Relaxed crystal structures

FeTe (Cmme), relaxed in r2SCAN:
{"group": "Cmme", "cell": {"a": 5.551, "b": 5.953, "c": 6.465}, "sites": [["Fe", "4a", 0.25, 0, 0], ["Te", "4g", 0, 0.25, 0.2555]]}

Fe4Ga11Ge (P2/m), relaxed in r2SCAN:
{"group": "P2/m", "cell": {"a": 6.208, "b": 6.551, "c": 6.135, "beta": 90.07}, "sites": [["Fe", "2m", 0.3456, 0, 0.3343], ["Fe", "2n", 0.8433, 0.5, 0.1569], ["Ge", "1d", 0.5, 0, 0], ["Ga", "1c", 0, 0, 0.5], ["Ga", "1e", 0.5, 0.5, 0], ["Ga", "1f", 0, 0.5, 0.5], ["Ga", "4o", 0.1547, 0.2654, 0.1559], ["Ga", "4o", 0.6562, 0.7584, 0.3526]]}

Ta7Fe9Sb8 (F-43m), relaxed in r2SCAN:
{"group": "F-43m", "cell": {"a": 11.814}, "sites": [["Fe", "4a", 0, 0, 0], ["Ta", "4b", 0.5, 0.5, 0.5], ["Ta", "24g", -0.0007, 0.25, 0.25], ["Fe", "16e", 0.1245, 0.1245, 0.1245], ["Fe", "16e", 0.6254, 0.6254, 0.6254], ["Sb", "24f", 0.249, 0, 0], ["Sb", "4c", 0.25, 0.25, 0.25], ["Sb", "4d", 0.75, 0.75, 0.75]]}

Ta7CrFe8Sb8 (F-43m), relaxed in r2SCAN:
{"group": "F-43m", "cell": {"a": 11.825}, "sites": [["Cr", "4a", 0, 0, 0], ["Ta", "4b", 0.5, 0.5, 0.5], ["Ta", "24g", 0, 0.25, 0.25], ["Fe", "16e", 0.125, 0.125, 0.125], ["Fe", "16e", 0.6252, 0.6252, 0.6252], ["Sb", "24f", 0.2491, 0, 0], ["Sb", "4c", 0.25, 0.25, 0.25], ["Sb", "4d", 0.75, 0.75, 0.75]]}

V7CrFe8Sb8 (F-43m), relaxed in r2SCAN:
{"group": "F-43m", "cell": {"a": 11.789}, "sites": [["Cr", "4a", 0, 0, 0], ["V", "4b", 0.5, 0.5, 0.5], ["V", "24g", 0.0005, 0.25, 0.25], ["Fe", "16e", 0.1259, 0.1259, 0.1259], ["Fe", "16e", 0.6252, 0.6252, 0.6252], ["Sb", "24f", 0.2507, 0, 0], ["Sb", "4c", 0.25, 0.25, 0.25], ["Sb", "4d", 0.75, 0.75, 0.75]]}

TiTa6MnFe8Sb8 (F-43m), relaxed in r2SCAN:
{"group": "F-43m", "cell": {"a": 11.831}, "sites": [["Mn", "4a", 0, 0, 0], ["Ti", "4b", 0.5, 0.5, 0.5], ["Ta", "24g", -0.0012, 0.25, 0.25], ["Fe", "16e", 0.124, 0.124, 0.124], ["Fe", "16e", 0.6267, 0.6267, 0.6267], ["Sb", "24f", 0.2526, 0, 0], ["Sb", "4c", 0.25, 0.25, 0.25], ["Sb", "4d", 0.75, 0.75, 0.75]]}

Ta7Fe9Sb8 (P-42m), relaxed in r2SCAN:
{"group": "P-42m", "cell": {"a": 5.907, "c": 11.809}, "sites": [["Fe", "1a", 0, 0, 0], ["Ta", "1d", 0.5, 0.5, 0], ["Ta", "4m", 0, 0.5, 0.2495], ["Ta", "1c", 0, 0, 0.5], ["Ta", "1b", 0.5, 0.5, 0.5], ["Fe", "4n", 0.2492, 0.2492, 0.1244], ["Fe", "4n", 0.2506, 0.2506, 0.6253], ["Sb", "2e", 0.5, 0, 0], ["Sb", "2f", 0.5, 0, 0.5], ["Sb", "2g", 0, 0, 0.2485], ["Sb", "2h", 0.5, 0.5, 0.2499]]}

Ta9Fe11Sb10 (P-4m2), relaxed in r2SCAN:
{"group": "P-4m2", "cell": {"a": 4.177, "c": 29.478}, "sites": [["Fe", "1a", 0, 0, 0], ["Ta", "2f", 0.5, 0.5, 0.0987], ["Ta", "2e", 0, 0, 0.1988], ["Ta", "2f", 0.5, 0.5, 0.2993], ["Ta", "2e", 0, 0, 0.3996], ["Ta", "1c", 0.5, 0.5, 0.5], ["Fe", "2g", 0, 0.5, 0.0492], ["Fe", "2g", 0, 0.5, 0.8513], ["Fe", "2g", 0, 0.5, 0.2491], ["Fe", "2g", 0, 0.5, 0.6505], ["Fe", "2g", 0, 0.5, 0.4498], ["Sb", "1b", 0.5, 0.5, 0], ["Sb", "2e", 0, 0, 0.0983], ["Sb", "2f", 0.5, 0.5, 0.199], ["Sb", "2e", 0, 0, 0.2993], ["Sb", "2f", 0.5, 0.5, 0.3996], ["Sb", "1d", 0, 0, 0.5]]}

Ta5MnFe6Sb6 (P-4m2), relaxed in r2SCAN:
{"group": "P-4m2", "cell": {"a": 4.184, "c": 17.752}, "sites": [["Mn", "1a", 0, 0, 0], ["Ta", "2f", 0.5, 0.5, 0.167], ["Ta", "2e", 0, 0, 0.3333], ["Ta", "1c", 0.5, 0.5, 0.5], ["Fe", "2g", 0, 0.5, 0.084], ["Fe", "2g", 0, 0.5, 0.7496], ["Fe", "2g", 0, 0.5, 0.4167], ["Sb", "1b", 0.5, 0.5, 0], ["Sb", "2e", 0, 0, 0.1666], ["Sb", "2f", 0.5, 0.5, 0.3336], ["Sb", "1d", 0, 0, 0.5]]}

Ta9MnFe10Sb10 (P-4m2), relaxed in r2SCAN:
{"group": "P-4m2", "cell": {"a": 4.183, "c": 29.581}, "sites": [["Mn", "1a", 0, 0, 0], ["Ta", "2f", 0.5, 0.5, 0.1003], ["Ta", "2e", 0, 0, 0.2001], ["Ta", "2f", 0.5, 0.5, 0.3001], ["Ta", "2e", 0, 0, 0.4001], ["Ta", "1c", 0.5, 0.5, 0.5], ["Fe", "2g", 0, 0.5, 0.0504], ["Fe", "2g", 0, 0.5, 0.8497], ["Fe", "2g", 0, 0.5, 0.2501], ["Fe", "2g", 0, 0.5, 0.6499], ["Fe", "2g", 0, 0.5, 0.45], ["Sb", "1b", 0.5, 0.5, 0], ["Sb", "2e", 0, 0, 0.1], ["Sb", "2f", 0.5, 0.5, 0.2002], ["Sb", "2e", 0, 0, 0.3001], ["Sb", "2f", 0.5, 0.5, 0.4001], ["Sb", "1d", 0, 0, 0.5]]}

Ta9MnFe10Sb10 (Pmm2), relaxed in r2SCAN:
{"group": "Pmm2", "cell": {"a": 4.194, "b": 4.176, "c": 29.627}, "sites": [["Fe", "1a", 0, 0, 0], ["Ta", "1d", 0.5, 0.5, 0.1064], ["Ta", "1a", 0, 0, 0.205], ["Ta", "1d", 0.5, 0.5, 0.3052], ["Ta", "1a", 0, 0, 0.4048], ["Ta", "1d", 0.5, 0.5, 0.5046], ["Ta", "1a", 0, 0, 0.6044], ["Ta", "1d", 0.5, 0.5, 0.7041], ["Ta", "1a", 0, 0, 0.804], ["Ta", "1d", 0.5, 0.5, 0.9036], ["Mn", "1b", 0, 0.5, 0.0529], ["Fe", "1c", 0.5, 0, 0.1555], ["Fe", "1b", 0, 0.5, 0.255], ["Fe", "1c", 0.5, 0, 0.3548], ["Fe", "1b", 0, 0.5, 0.4546], ["Fe", "1c", 0.5, 0, 0.5543], ["Fe", "1b", 0, 0.5, 0.6541], ["Fe", "1c", 0.5, 0, 0.7538], ["Fe", "1b", 0, 0.5, 0.8536], ["Fe", "1c", 0.5, 0, 0.953], ["Sb", "1d", 0.5, 0.5, 0.0038], ["Sb", "1a", 0, 0, 0.1042], ["Sb", "1d", 0.5, 0.5, 0.2057], ["Sb", "1a", 0, 0, 0.3051], ["Sb", "1d", 0.5, 0.5, 0.4049], ["Sb", "1a", 0, 0, 0.5047], ["Sb", "1d", 0.5, 0.5, 0.6044], ["Sb", "1a", 0, 0, 0.7042], ["Sb", "1d", 0.5, 0.5, 0.8038], ["Sb", "1a", 0, 0, 0.904]]}
